Relaxed structures from a DFT study of these cases:
- triisobutylaluminium adsorbed on bare Mo(110)
- the reaction Al(iBu)3 → Al(iBu)2* + iBu* (Al(iBu)3 = triisobutylaluminium) on bare Mo(110)
- the reaction Al(iBu)3 → C12H26Al* + H* (by C-H scission; Al(iBu)3 = triisobutylaluminium) on bare Mo(110)

They can include metastable forms and reference structures, such as a clean host or a free molecule. Learned potentials proposed many of the starting structures, and made any amorphous part.

A molecule (AlC12H27), relaxed in r2SCAN+rVV10:
40
AlC12H27
Al 0.088 -0.458 -0.228
C 1.857 -0.334 2.373
C 2.604 0.015 1.086
C 4.102 -0.217 1.263
C 2.026 -0.778 -0.1
H 2.246 0.211 3.235
H 0.786 -0.095 2.305
H 1.94 -1.404 2.584
H 2.451 1.086 0.893
H 4.648 0.045 0.355
H 4.298 -1.272 1.475
H 4.51 0.374 2.087
H 2.243 -1.844 0.048
H 2.551 -0.493 -1.02
C -2.726 -0.949 1.536
C -2.658 -1.547 0.133
C -3.608 -2.737 0.018
C -1.214 -1.928 -0.22
H -2.11 -0.047 1.619
H -3.747 -0.675 1.811
H -2.364 -1.671 2.274
H -2.997 -0.778 -0.574
H -4.639 -2.456 0.248
H -3.588 -3.16 -0.988
H -3.311 -3.526 0.716
H -1.189 -2.41 -1.209
H -0.87 -2.712 0.472
C 0.083 1.414 -2.835
C 0.29 2.142 -1.508
C -0.119 3.607 -1.638
C -0.472 1.424 -0.381
H 0.609 1.904 -3.657
H 0.449 0.38 -2.795
H -0.98 1.378 -3.089
H 1.363 2.112 -1.275
H 0.042 4.143 -0.7
H 0.446 4.118 -2.423
H -1.182 3.683 -1.885
H -0.308 1.956 0.566
H -1.55 1.502 -0.574

A slab (AlC12H27Mo88), relaxed in r2SCAN+rVV10 with the first 44 atoms held:
128
Lattice="12.9631 0 0 -6.1003 11.8623 0 0 0 30" pbc="T T F"
Mo 6.482 0 6
Mo 9.15 0.539 6
Mo 11.819 1.078 6
Mo 1.525 1.618 6
Mo 4.194 2.157 6
Mo 6.863 2.696 6
Mo 9.532 3.235 6
Mo -0.762 3.774 6
Mo 1.906 4.314 6
Mo 4.575 4.853 6
Mo 7.244 5.392 6
Mo -3.05 5.931 6
Mo -0.381 6.47 6
Mo 2.288 7.01 6
Mo 4.956 7.549 6
Mo 7.625 8.088 6
Mo -2.669 8.627 6
Mo 0 9.166 6
Mo 2.669 9.706 6
Mo 5.338 10.245 6
Mo -4.956 10.784 6
Mo -2.288 11.323 6
Mo 0 0 8.223
Mo 2.669 0.539 8.223
Mo 5.338 1.078 8.223
Mo 8.007 1.618 8.223
Mo 10.676 2.157 8.223
Mo 0.381 2.696 8.223
Mo 3.05 3.235 8.223
Mo 5.719 3.774 8.223
Mo 8.388 4.314 8.223
Mo -1.906 4.853 8.223
Mo 0.763 5.392 8.223
Mo 3.431 5.931 8.223
Mo 6.1 6.47 8.223
Mo 8.769 7.01 8.223
Mo -1.525 7.549 8.223
Mo 1.144 8.088 8.223
Mo 3.813 8.627 8.223
Mo 6.482 9.166 8.223
Mo -3.813 9.706 8.223
Mo -1.144 10.245 8.223
Mo 1.525 10.784 8.223
Mo 4.194 11.323 8.223
Mo 11.82 1.076 10.442
Mo 6.864 2.695 10.447
Mo -3.046 5.931 10.45
Mo -0.376 6.463 10.45
Mo 2.288 7.014 10.448
Mo 7.627 8.092 10.441
Mo 5.338 10.246 10.445
Mo -4.958 10.782 10.441
Mo 9.148 0.545 10.453
Mo 1.531 1.624 10.45
Mo 4.208 2.168 10.474
Mo 9.535 3.242 10.453
Mo -0.759 3.771 10.452
Mo 1.919 4.322 10.47
Mo 4.562 4.839 10.47
Mo 7.233 5.392 10.461
Mo 4.95 7.542 10.461
Mo -2.669 8.626 10.452
Mo -0.002 9.16 10.458
Mo 2.668 9.712 10.456
Mo -2.291 11.325 10.455
Mo 0.374 11.859 10.454
Mo 2.66 0.496 12.562
Mo 5.345 1.046 12.593
Mo 8.029 1.608 12.555
Mo 10.669 2.153 12.582
Mo 0.341 2.683 12.574
Mo 8.427 4.333 12.575
Mo -1.905 4.865 12.592
Mo 0.739 5.405 12.576
Mo 6.127 6.502 12.557
Mo 8.781 7.022 12.591
Mo -1.533 7.547 12.595
Mo 1.125 8.096 12.569
Mo 3.82 8.674 12.573
Mo 6.499 9.179 12.58
Mo -3.811 9.692 12.597
Mo -1.145 10.228 12.589
Mo 1.522 10.772 12.577
Mo 4.202 11.337 12.587
Mo 6.856 11.85 12.577
Mo 3.024 3.212 12.684
Mo 5.759 3.754 12.664
Mo 3.407 5.967 12.682
H 2.351 2.341 14.435
H 6.901 3.661 14.5
H 3.209 6.974 14.511
Al 4.194 4.414 14.801
H 0.057 2.39 15.044
H 7.001 1.198 15.133
H 5.22 1.318 15.107
H 4.221 9.021 15.098
C 2.81 2.999 15.251
C 6.105 3.925 15.262
C 3.639 6.282 15.306
H 5.659 7.04 15.447
H 1.271 4.461 15.641
C 6.116 1.426 15.744
H 6.493 4.873 15.653
H 3.352 2.229 15.818
H 2.753 6.186 15.949
C 4.72 7.108 16.025
C 0.449 2.543 16.066
C 1.623 3.515 16.081
C 4.342 8.582 16.103
C 6.227 2.823 16.338
H 0.748 1.558 16.439
H 8.388 2.857 16.402
H 6.055 0.651 16.512
H 3.392 8.715 16.629
H 5.109 9.175 16.608
H -0.391 2.908 16.663
H 5.407 2.948 17.06
C 7.547 2.96 17.095
H 5.244 5.505 17.42
C 4.978 6.565 17.429
C 2.065 3.778 17.518
H 7.625 3.938 17.573
H 2.913 4.465 17.562
H 7.648 2.193 17.868
H 5.787 7.111 17.917
H 2.371 2.842 17.995
H 4.08 6.676 18.045
H 1.253 4.206 18.11

A slab (AlC12H27Mo88), relaxed in r2SCAN+rVV10 with the first 44 atoms held:
128
Lattice="12.9631 0 0 -6.1003 11.8623 0 0 0 30" pbc="T T F"
Mo 6.482 0 6
Mo 9.15 0.539 6
Mo 11.819 1.078 6
Mo 1.525 1.618 6
Mo 4.194 2.157 6
Mo 6.863 2.696 6
Mo 9.532 3.235 6
Mo -0.762 3.774 6
Mo 1.906 4.314 6
Mo 4.575 4.853 6
Mo 7.244 5.392 6
Mo -3.05 5.931 6
Mo -0.381 6.47 6
Mo 2.288 7.01 6
Mo 4.956 7.549 6
Mo 7.625 8.088 6
Mo -2.669 8.627 6
Mo 0 9.166 6
Mo 2.669 9.706 6
Mo 5.338 10.245 6
Mo -4.956 10.784 6
Mo -2.288 11.323 6
Mo 0 0 8.223
Mo 2.669 0.539 8.223
Mo 5.338 1.078 8.223
Mo 8.007 1.618 8.223
Mo 10.676 2.157 8.223
Mo 0.381 2.696 8.223
Mo 3.05 3.235 8.223
Mo 5.719 3.774 8.223
Mo 8.388 4.314 8.223
Mo -1.906 4.853 8.223
Mo 0.763 5.392 8.223
Mo 3.431 5.931 8.223
Mo 6.1 6.47 8.223
Mo 8.769 7.01 8.223
Mo -1.525 7.549 8.223
Mo 1.144 8.088 8.223
Mo 3.813 8.627 8.223
Mo 6.482 9.166 8.223
Mo -3.813 9.706 8.223
Mo -1.144 10.245 8.223
Mo 1.525 10.784 8.223
Mo 4.194 11.323 8.223
Mo 11.821 1.08 10.444
Mo 1.524 1.616 10.441
Mo -0.763 3.774 10.442
Mo 7.245 5.39 10.447
Mo 2.669 9.709 10.45
Mo -4.956 10.787 10.441
Mo 9.15 0.545 10.456
Mo 4.19 2.159 10.456
Mo 6.857 2.692 10.456
Mo 9.531 3.239 10.453
Mo 1.912 4.319 10.45
Mo 4.59 4.862 10.475
Mo -3.047 5.938 10.452
Mo -0.377 6.467 10.452
Mo 2.303 7.018 10.471
Mo 4.943 7.536 10.471
Mo 7.614 8.086 10.462
Mo -2.665 8.627 10.451
Mo 0.004 9.16 10.451
Mo 5.333 10.238 10.461
Mo -2.288 11.322 10.452
Mo 0.38 11.858 10.456
Mo 0.015 0.015 12.58
Mo 2.669 0.527 12.596
Mo 5.336 1.062 12.589
Mo 8.005 1.606 12.575
Mo 10.682 2.171 12.587
Mo 0.373 2.684 12.576
Mo 3.039 3.192 12.562
Mo 5.725 3.742 12.598
Mo 8.41 4.306 12.554
Mo -1.915 4.85 12.582
Mo 0.722 5.378 12.575
Mo 8.808 7.03 12.576
Mo -1.525 7.559 12.591
Mo 1.119 8.101 12.575
Mo 6.507 9.197 12.558
Mo -3.802 9.718 12.591
Mo -1.152 10.244 12.594
Mo 1.508 10.791 12.568
Mo 4.203 11.37 12.576
Mo 3.403 5.907 12.682
Mo 6.14 6.451 12.664
Mo 3.79 8.667 12.681
H 2.729 5.036 14.439
H 7.273 6.347 14.508
H 3.596 9.676 14.51
Al 4.57 7.111 14.799
H 0.424 5.112 15.014
H 7.325 3.869 15.104
H 5.545 4.014 15.088
H 4.625 11.717 15.104
C 3.178 5.704 15.251
C 6.475 6.606 15.269
C 4.018 8.979 15.305
H 6.042 9.727 15.459
H 1.645 7.179 15.617
C 6.446 4.102 15.721
H 6.868 7.547 15.674
H 3.714 4.94 15.832
H 3.129 8.886 15.944
C 0.804 5.269 16.04
C 5.1 9.798 16.031
C 1.985 6.232 16.065
C 4.729 11.275 16.109
C 6.579 5.49 16.331
H 1.089 4.284 16.422
H 8.739 5.483 16.396
H 6.378 3.317 16.479
H 11.594 -0.001 16.626
H -0.04 5.645 16.622
H 3.773 11.412 16.623
H 5.761 5.619 17.055
C 7.901 5.594 17.091
H 5.601 8.19 17.428
C 5.346 9.253 17.436
C 2.411 6.496 17.507
H 7.998 6.566 17.581
H 3.27 7.169 17.559
H 7.986 4.816 17.854
H 6.16 9.789 17.927
H 2.693 5.558 17.994
H 4.448 9.372 18.049
H 1.597 6.942 18.083

A slab (AlC12H27Mo88), relaxed in r2SCAN+rVV10 with the first 44 atoms held:
128
Lattice="12.9631 0 0 -6.1003 11.8623 0 0 0 30" pbc="T T F"
Mo 6.482 0 6
Mo 9.15 0.539 6
Mo 11.819 1.078 6
Mo 1.525 1.618 6
Mo 4.194 2.157 6
Mo 6.863 2.696 6
Mo 9.532 3.235 6
Mo -0.762 3.774 6
Mo 1.906 4.314 6
Mo 4.575 4.853 6
Mo 7.244 5.392 6
Mo -3.05 5.931 6
Mo -0.381 6.47 6
Mo 2.288 7.01 6
Mo 4.956 7.549 6
Mo 7.625 8.088 6
Mo -2.669 8.627 6
Mo 0 9.166 6
Mo 2.669 9.706 6
Mo 5.338 10.245 6
Mo -4.956 10.784 6
Mo -2.288 11.323 6
Mo 0 0 8.223
Mo 2.669 0.539 8.223
Mo 5.338 1.078 8.223
Mo 8.007 1.618 8.223
Mo 10.676 2.157 8.223
Mo 0.381 2.696 8.223
Mo 3.05 3.235 8.223
Mo 5.719 3.774 8.223
Mo 8.388 4.314 8.223
Mo -1.906 4.853 8.223
Mo 0.763 5.392 8.223
Mo 3.431 5.931 8.223
Mo 6.1 6.47 8.223
Mo 8.769 7.01 8.223
Mo -1.525 7.549 8.223
Mo 1.144 8.088 8.223
Mo 3.813 8.627 8.223
Mo 6.482 9.166 8.223
Mo -3.813 9.706 8.223
Mo -1.144 10.245 8.223
Mo 1.525 10.784 8.223
Mo 4.194 11.323 8.223
Mo 6.476 0.002 10.444
Mo 4.2 2.154 10.446
Mo 6.864 2.701 10.445
Mo 4.572 4.855 10.448
Mo 9.914 5.925 10.449
Mo -0.372 6.467 10.432
Mo -0.002 9.172 10.449
Mo 9.151 0.533 10.454
Mo 11.82 1.08 10.461
Mo 1.531 1.622 10.455
Mo 9.532 3.231 10.451
Mo -0.764 3.775 10.456
Mo 1.911 4.312 10.454
Mo 7.254 5.403 10.458
Mo 2.286 7.014 10.454
Mo 4.965 7.547 10.459
Mo 7.633 8.107 10.473
Mo -2.682 8.616 10.46
Mo 2.663 9.702 10.452
Mo 5.336 10.239 10.452
Mo -4.962 10.784 10.458
Mo -2.294 11.309 10.467
Mo -1.492 7.522 12.546
Mo -0.006 0.033 12.553
Mo 2.677 0.584 12.575
Mo 5.346 1.093 12.581
Mo 8.003 1.611 12.588
Mo 10.674 2.149 12.581
Mo 0.385 2.7 12.594
Mo 3.051 3.246 12.594
Mo 5.699 3.769 12.584
Mo 8.365 4.288 12.592
Mo -1.893 4.836 12.582
Mo 0.767 5.395 12.568
Mo 3.423 5.932 12.596
Mo 6.068 6.457 12.565
Mo 1.142 8.094 12.605
Mo 3.789 8.631 12.582
Mo 6.442 9.168 12.609
Mo -1.132 10.248 12.584
Mo 1.529 10.796 12.578
Mo 4.172 11.327 12.578
Mo 8.789 6.978 12.703
Mo -3.828 9.716 12.707
H 8.282 4.458 14.636
H -4.126 10.808 14.553
Al -2.936 8.174 14.787
H 6.66 8.741 14.914
H 7.397 6.842 14.972
H 0.293 8.183 14.969
H 6.307 10.503 14.991
C 8.465 6.603 15.072
H -0.814 10.393 15.146
H -2.224 4.966 15.168
C -3.846 9.966 15.25
C 8.585 5.131 15.486
C 6.615 9.626 15.579
H -2.97 10.392 15.756
H 0.808 10.465 15.834
C 9.974 4.692 15.909
H 10.014 3.61 16.043
H 8.697 7.169 16.007
C -0.106 8.493 15.963
C -0.179 10.01 15.962
C -1.48 7.835 16.126
H 6.538 4.994 16.197
H -1.332 6.755 16.202
H 5.809 9.429 16.29
C -5.011 9.887 16.256
H 0.825 0.166 16.408
C 7.548 4.777 16.553
H 7.598 3.716 16.811
H 1.88 8.441 16.842
H 10.256 5.168 16.853
H -0.609 10.383 16.899
H 0.996 6.913 16.957
C 0.893 7.999 17.004
H 8.145 9.062 16.958
H -1.896 8.149 17.1
C -5.099 11.177 17.073
H 7.728 5.363 17.459
H -4.17 11.364 17.616
H 7.047 11.137 17.798
H 0.561 8.265 18.012

A slab (AlC12H27Mo88), relaxed in r2SCAN+rVV10 with the first 44 atoms held:
128
Lattice="12.9631 0 0 -6.1003 11.8623 0 0 0 30" pbc="T T F"
Mo 6.482 0 6
Mo 9.15 0.539 6
Mo 11.819 1.078 6
Mo 1.525 1.618 6
Mo 4.194 2.157 6
Mo 6.863 2.696 6
Mo 9.532 3.235 6
Mo -0.762 3.774 6
Mo 1.906 4.314 6
Mo 4.575 4.853 6
Mo 7.244 5.392 6
Mo -3.05 5.931 6
Mo -0.381 6.47 6
Mo 2.288 7.01 6
Mo 4.956 7.549 6
Mo 7.625 8.088 6
Mo -2.669 8.627 6
Mo 0 9.166 6
Mo 2.669 9.706 6
Mo 5.338 10.245 6
Mo -4.956 10.784 6
Mo -2.288 11.323 6
Mo 0 0 8.223
Mo 2.669 0.539 8.223
Mo 5.338 1.078 8.223
Mo 8.007 1.618 8.223
Mo 10.676 2.157 8.223
Mo 0.381 2.696 8.223
Mo 3.05 3.235 8.223
Mo 5.719 3.774 8.223
Mo 8.388 4.314 8.223
Mo -1.906 4.853 8.223
Mo 0.763 5.392 8.223
Mo 3.431 5.931 8.223
Mo 6.1 6.47 8.223
Mo 8.769 7.01 8.223
Mo -1.525 7.549 8.223
Mo 1.144 8.088 8.223
Mo 3.813 8.627 8.223
Mo 6.482 9.166 8.223
Mo -3.813 9.706 8.223
Mo -1.144 10.245 8.223
Mo 1.525 10.784 8.223
Mo 4.194 11.323 8.223
Mo 11.819 1.074 10.446
Mo 1.52 1.619 10.446
Mo -0.759 3.772 10.443
Mo -0.008 9.167 10.434
Mo 2.666 9.714 10.449
Mo 6.483 0 10.456
Mo 9.149 0.547 10.452
Mo 4.19 2.154 10.458
Mo 6.863 2.697 10.464
Mo 9.534 3.239 10.453
Mo 1.911 4.327 10.468
Mo 4.58 4.849 10.456
Mo 7.243 5.398 10.455
Mo -3.047 5.934 10.456
Mo -0.381 6.464 10.451
Mo 2.3 7.022 10.46
Mo 4.946 7.534 10.464
Mo 7.622 8.094 10.454
Mo -2.667 8.622 10.456
Mo 5.327 10.234 10.458
Mo -4.955 10.781 10.45
Mo -2.291 11.322 10.454
Mo 0.021 0.005 12.583
Mo 2.668 0.526 12.597
Mo 5.334 1.074 12.586
Mo 8.008 1.628 12.584
Mo 10.68 2.166 12.585
Mo 0.374 2.68 12.583
Mo 3.036 3.19 12.567
Mo 5.726 3.763 12.585
Mo 8.405 4.317 12.585
Mo -1.91 4.84 12.582
Mo 0.754 5.386 12.578
Mo 6.131 6.474 12.564
Mo 8.78 7.002 12.593
Mo -1.522 7.54 12.605
Mo 1.119 8.112 12.554
Mo 6.513 9.173 12.573
Mo -3.805 9.705 12.596
Mo -1.15 10.24 12.571
Mo 1.511 10.801 12.573
Mo 4.218 11.346 12.592
Mo 3.461 5.918 12.714
Mo 3.794 8.654 12.701
H 3.631 4.851 14.492
H 4.368 11.183 14.637
Al 2.581 7.461 14.805
H -0.67 7.39 14.936
H 5.229 8.738 14.943
H 5.751 3.986 15.009
C 4.169 9.025 15.034
H 0.514 5.237 15.222
C 3.536 5.697 15.247
H 1.929 10.706 15.217
H 5.565 6.413 15.496
C 4.083 10.491 15.479
H -1.105 5.137 15.914
H 2.756 5.262 15.889
C -0.266 7.146 15.947
C 5.534 4.346 16.03
C -0.137 5.633 16.018
C 4.874 5.721 16.007
H 3.919 8.458 15.963
C 2.711 10.927 15.957
H 8.792 0.14 16.147
C 1.082 7.861 16.081
H 0.898 8.938 16.074
H 6.151 10.583 16.136
H 4.881 3.605 16.499
C 5.154 10.807 16.524
H 6.492 4.361 16.556
H 11.226 -0.001 16.808
H -2.259 7.175 16.813
H -1.422 8.734 16.861
H 2.443 10.407 16.881
H 0.305 5.326 16.973
C -1.287 7.655 16.958
H 1.49 7.633 17.082
C 4.678 6.204 17.444
H 4.991 10.203 17.421
H 4.199 7.185 17.497
H 4.044 5.501 17.992
H 5.635 6.274 17.967
H -0.952 7.447 17.98

A slab (AlC12H27Mo88), relaxed in r2SCAN+rVV10 with the first 44 atoms held:
128
Lattice="12.9631 0 0 -6.1003 11.8623 0 0 0 30" pbc="T T F"
Mo 6.482 0 6
Mo 9.15 0.539 6
Mo 11.819 1.078 6
Mo 1.525 1.618 6
Mo 4.194 2.157 6
Mo 6.863 2.696 6
Mo 9.532 3.235 6
Mo -0.762 3.774 6
Mo 1.906 4.314 6
Mo 4.575 4.853 6
Mo 7.244 5.392 6
Mo -3.05 5.931 6
Mo -0.381 6.47 6
Mo 2.288 7.01 6
Mo 4.956 7.549 6
Mo 7.625 8.088 6
Mo -2.669 8.627 6
Mo 0 9.166 6
Mo 2.669 9.706 6
Mo 5.338 10.245 6
Mo -4.956 10.784 6
Mo -2.288 11.323 6
Mo 0 0 8.223
Mo 2.669 0.539 8.223
Mo 5.338 1.078 8.223
Mo 8.007 1.618 8.223
Mo 10.676 2.157 8.223
Mo 0.381 2.696 8.223
Mo 3.05 3.235 8.223
Mo 5.719 3.774 8.223
Mo 8.388 4.314 8.223
Mo -1.906 4.853 8.223
Mo 0.763 5.392 8.223
Mo 3.431 5.931 8.223
Mo 6.1 6.47 8.223
Mo 8.769 7.01 8.223
Mo -1.525 7.549 8.223
Mo 1.144 8.088 8.223
Mo 3.813 8.627 8.223
Mo 6.482 9.166 8.223
Mo -3.813 9.706 8.223
Mo -1.144 10.245 8.223
Mo 1.525 10.784 8.223
Mo 4.194 11.323 8.223
Mo 6.485 0 10.45
Mo 4.194 2.154 10.442
Mo 1.907 4.313 10.444
Mo 5.336 10.254 10.434
Mo -4.952 10.787 10.45
Mo -2.283 11.325 10.442
Mo 9.143 0.54 10.454
Mo 11.817 1.08 10.46
Mo 1.522 1.614 10.454
Mo 6.858 2.705 10.458
Mo 9.528 3.231 10.454
Mo -0.764 3.775 10.455
Mo 4.588 4.864 10.462
Mo 7.263 5.404 10.48
Mo 9.913 5.928 10.451
Mo -0.382 6.476 10.452
Mo 2.288 7.008 10.456
Mo 4.96 7.548 10.458
Mo 7.61 8.074 10.464
Mo -2.684 8.622 10.465
Mo 0.003 9.167 10.453
Mo 2.673 9.7 10.45
Mo 0.009 0.002 12.605
Mo 2.686 0.551 12.582
Mo 5.343 1.066 12.593
Mo 8.009 1.596 12.582
Mo 10.682 2.134 12.583
Mo 0.387 2.696 12.59
Mo 3.042 3.217 12.573
Mo 5.711 3.74 12.56
Mo 8.402 4.285 12.61
Mo -1.882 4.845 12.55
Mo 0.753 5.383 12.578
Mo 3.393 5.922 12.581
Mo -1.485 7.564 12.575
Mo 1.145 8.1 12.587
Mo 3.799 8.642 12.584
Mo 6.45 9.192 12.556
Mo -3.799 9.727 12.563
Mo -1.129 10.257 12.582
Mo 1.525 10.784 12.599
Mo 4.189 11.32 12.57
Mo 6.088 6.487 12.725
Mo 8.779 7.002 12.702
H 5.474 5.55 14.428
H -2.995 6.876 14.498
H 3.055 5.768 14.836
H 6.929 11.11 14.785
Al 7.228 7.807 14.852
H 9.881 4.328 15.018
H 8.101 4.563 14.966
C 5.867 6.284 15.215
C 9.133 7.111 15.225
H -3.706 10.308 15.183
C 8.997 4.595 15.616
H 2.207 0.115 15.73
H 4.3 7.703 15.685
H -3.451 8.031 15.69
H 6.465 5.58 15.809
C 7.232 10.813 15.824
C 3.464 5.757 15.866
C -4.222 10.95 15.914
C 4.636 6.716 16.035
C 6.768 9.373 16.041
H 3.749 4.724 16.085
H 5.677 9.365 16.137
H -1.622 5.869 16.332
C 9.183 5.964 16.255
H 8.872 3.799 16.354
H 2.618 6.034 16.5
H -0.018 0.959 16.563
H 5.451 11.732 16.646
C 6.535 11.791 16.763
H -3.869 10.652 16.908
C -2.46 5.991 17.026
H 8.368 6.114 16.979
H 7.154 9.06 17.026
C 4.991 6.81 17.518
H -2.329 6.942 17.547
H 5.866 7.438 17.687
H -2.41 5.186 17.764
H 6.776 11.556 17.804
H 5.21 5.813 17.913
H 4.162 7.226 18.094

A slab (AlC12H27Mo88), relaxed in r2SCAN+rVV10 with the first 44 atoms held:
128
Lattice="12.9631 0 0 -6.1003 11.8623 0 0 0 30" pbc="T T F"
Mo 6.482 0 6
Mo 9.15 0.539 6
Mo 11.819 1.078 6
Mo 1.525 1.618 6
Mo 4.194 2.157 6
Mo 6.863 2.696 6
Mo 9.532 3.235 6
Mo -0.762 3.774 6
Mo 1.906 4.314 6
Mo 4.575 4.853 6
Mo 7.244 5.392 6
Mo -3.05 5.931 6
Mo -0.381 6.47 6
Mo 2.288 7.01 6
Mo 4.956 7.549 6
Mo 7.625 8.088 6
Mo -2.669 8.627 6
Mo 0 9.166 6
Mo 2.669 9.706 6
Mo 5.338 10.245 6
Mo -4.956 10.784 6
Mo -2.288 11.323 6
Mo 0 0 8.223
Mo 2.669 0.539 8.223
Mo 5.338 1.078 8.223
Mo 8.007 1.618 8.223
Mo 10.676 2.157 8.223
Mo 0.381 2.696 8.223
Mo 3.05 3.235 8.223
Mo 5.719 3.774 8.223
Mo 8.388 4.314 8.223
Mo -1.906 4.853 8.223
Mo 0.763 5.392 8.223
Mo 3.431 5.931 8.223
Mo 6.1 6.47 8.223
Mo 8.769 7.01 8.223
Mo -1.525 7.549 8.223
Mo 1.144 8.088 8.223
Mo 3.813 8.627 8.223
Mo 6.482 9.166 8.223
Mo -3.813 9.706 8.223
Mo -1.144 10.245 8.223
Mo 1.525 10.784 8.223
Mo 4.194 11.323 8.223
Mo 4.191 2.15 10.446
Mo -0.754 3.768 10.449
Mo 1.904 4.314 10.448
Mo -3.047 5.923 10.444
Mo -0.384 6.475 10.447
Mo 7.607 8.089 10.441
Mo 0.001 9.168 10.45
Mo 5.331 10.263 10.429
Mo 9.142 0.546 10.454
Mo 11.818 1.078 10.457
Mo 1.522 1.614 10.458
Mo 6.865 2.704 10.462
Mo 9.532 3.232 10.455
Mo 4.588 4.862 10.458
Mo 7.255 5.404 10.472
Mo 2.291 7.008 10.451
Mo 4.953 7.551 10.451
Mo -2.683 8.623 10.47
Mo 2.674 9.704 10.452
Mo -4.948 10.787 10.451
Mo -2.291 11.319 10.456
Mo 0.383 11.861 10.454
Mo -1.878 4.85 12.547
Mo 6.471 9.191 12.533
Mo 2.674 0.53 12.592
Mo 5.334 1.074 12.592
Mo 8.012 1.62 12.596
Mo 10.671 2.137 12.584
Mo 0.394 2.675 12.583
Mo 3.046 3.224 12.584
Mo 5.712 3.75 12.571
Mo 8.35 4.313 12.641
Mo 0.779 5.392 12.576
Mo 3.39 5.917 12.569
Mo -1.475 7.592 12.597
Mo 1.152 8.095 12.585
Mo 3.794 8.65 12.578
Mo -3.821 9.684 12.619
Mo -1.143 10.255 12.589
Mo 1.519 10.796 12.594
Mo 4.206 11.32 12.574
Mo -6.088 11.858 12.607
Mo 6.048 6.491 12.721
Mo 8.827 6.943 12.654
H 5.028 6.13 14.469
H 8.579 4.642 14.605
H -1.767 5.097 14.578
C 9.034 5.695 14.622
Al 7.33 7.782 14.771
H -1.967 7.599 15.013
C 5.797 6.468 15.242
C -2.549 5.504 15.283
H 7.277 10.784 15.38
H 4.17 4.25 15.466
H 8.394 6.029 15.469
H 6.628 4.526 15.683
C -1.973 6.816 15.791
H 5.193 7.23 15.762
H 5.201 9.569 15.862
H 10 3.501 16.009
H -3.969 9.123 16.136
C 5.968 5.255 16.173
H -0.953 6.69 16.157
C 7.921 8.938 16.277
C 10.361 4.458 16.395
C 4.622 4.569 16.412
C 7.193 10.29 16.364
H -2.593 7.21 16.603
C 5.71 10.117 16.664
H -1.615 4.299 16.833
H 5.208 11.083 16.757
H 3.924 5.255 16.901
H 4.734 3.683 17.043
H -4.056 11.371 17.146
H 9.682 4.786 17.188
H 7.821 8.419 17.24
H 0.497 0.323 17.416
H 7.572 6.102 17.406
C -5.11 11.211 17.387
C 6.582 5.655 17.513
H 5.564 9.566 17.599
H 5.946 6.39 18.016
H 6.675 4.787 18.168
H -5.163 10.774 18.389

A slab (AlC12H27Mo88), relaxed in r2SCAN+rVV10 with the first 44 atoms held:
128
Lattice="12.9631 0 0 -6.1003 11.8623 0 0 0 30" pbc="T T F"
Mo 6.482 0 6
Mo 9.15 0.539 6
Mo 11.819 1.078 6
Mo 1.525 1.618 6
Mo 4.194 2.157 6
Mo 6.863 2.696 6
Mo 9.532 3.235 6
Mo -0.762 3.774 6
Mo 1.906 4.314 6
Mo 4.575 4.853 6
Mo 7.244 5.392 6
Mo -3.05 5.931 6
Mo -0.381 6.47 6
Mo 2.288 7.01 6
Mo 4.956 7.549 6
Mo 7.625 8.088 6
Mo -2.669 8.627 6
Mo 0 9.166 6
Mo 2.669 9.706 6
Mo 5.338 10.245 6
Mo -4.956 10.784 6
Mo -2.288 11.323 6
Mo 0 0 8.223
Mo 2.669 0.539 8.223
Mo 5.338 1.078 8.223
Mo 8.007 1.618 8.223
Mo 10.676 2.157 8.223
Mo 0.381 2.696 8.223
Mo 3.05 3.235 8.223
Mo 5.719 3.774 8.223
Mo 8.388 4.314 8.223
Mo -1.906 4.853 8.223
Mo 0.763 5.392 8.223
Mo 3.431 5.931 8.223
Mo 6.1 6.47 8.223
Mo 8.769 7.01 8.223
Mo -1.525 7.549 8.223
Mo 1.144 8.088 8.223
Mo 3.813 8.627 8.223
Mo 6.482 9.166 8.223
Mo -3.813 9.706 8.223
Mo -1.144 10.245 8.223
Mo 1.525 10.784 8.223
Mo 4.194 11.323 8.223
Mo 9.142 0.552 10.445
Mo 1.522 1.624 10.436
Mo -0.76 3.778 10.444
Mo -0.392 6.465 10.449
Mo 2.285 7.007 10.436
Mo 7.631 8.086 10.437
Mo -0.008 9.169 10.429
Mo 11.81 1.073 10.463
Mo 4.194 2.152 10.451
Mo 6.864 2.698 10.464
Mo 9.536 3.246 10.459
Mo 1.91 4.32 10.453
Mo 4.58 4.855 10.454
Mo 7.244 5.4 10.457
Mo -3.048 5.936 10.455
Mo 4.956 7.549 10.48
Mo -2.673 8.629 10.456
Mo 2.685 9.716 10.472
Mo 5.33 10.241 10.454
Mo -4.954 10.783 10.461
Mo -2.29 11.323 10.451
Mo 0.387 11.856 10.453
Mo 0.068 0.068 12.566
Mo 2.683 0.538 12.598
Mo 5.345 1.064 12.586
Mo 8.027 1.603 12.579
Mo 10.693 2.178 12.568
Mo 0.386 2.713 12.597
Mo 3.04 3.182 12.562
Mo 5.745 3.743 12.562
Mo 8.408 4.311 12.582
Mo -1.908 4.861 12.599
Mo 0.75 5.402 12.598
Mo 6.125 6.48 12.579
Mo 8.761 7.024 12.584
Mo -1.536 7.543 12.598
Mo 1.103 8.108 12.571
Mo 6.475 9.218 12.621
Mo -3.828 9.712 12.592
Mo -1.14 10.237 12.578
Mo 1.507 10.789 12.585
Mo 3.451 5.908 12.704
Mo 3.722 8.581 12.662
Mo 4.209 11.3 12.705
C 4.867 9.799 14.309
H 10.439 0.129 14.519
H 3.873 4.681 14.529
H 4.159 8.966 14.641
H 5.89 9.402 14.608
Al 2.19 6.987 14.746
H 5.611 6.515 14.967
C 3.676 5.586 15.161
C 4.575 11.033 15.164
H 6.678 11.593 15.295
H 5.982 4.087 15.419
H -0.714 7.536 15.402
H 2.496 10.499 15.487
H 0.043 5.173 15.579
C 5.019 6.009 15.765
H 3.034 5.145 15.943
C 5.799 11.495 15.946
C 3.347 10.886 16.053
C 5.825 4.803 16.236
H 11.72 0.604 16.411
H -1.526 5.39 16.352
C -0.471 5.672 16.413
C -0.287 7.183 16.359
C 1.202 7.557 16.379
H 1.304 8.643 16.485
H 3.063 11.851 16.477
H 6.811 5.099 16.604
H 4.281 7.899 16.571
H 6.039 10.767 16.725
C 4.85 7.022 16.892
H 3.559 10.197 16.875
H 5.295 4.28 17.037
H -0.062 5.267 17.345
H 1.674 7.114 17.267
H 5.82 7.363 17.261
H -2.127 7.612 17.434
H -0.974 8.953 17.409
C -1.065 7.867 17.479
H 4.308 6.571 17.728
H -0.683 7.559 18.457
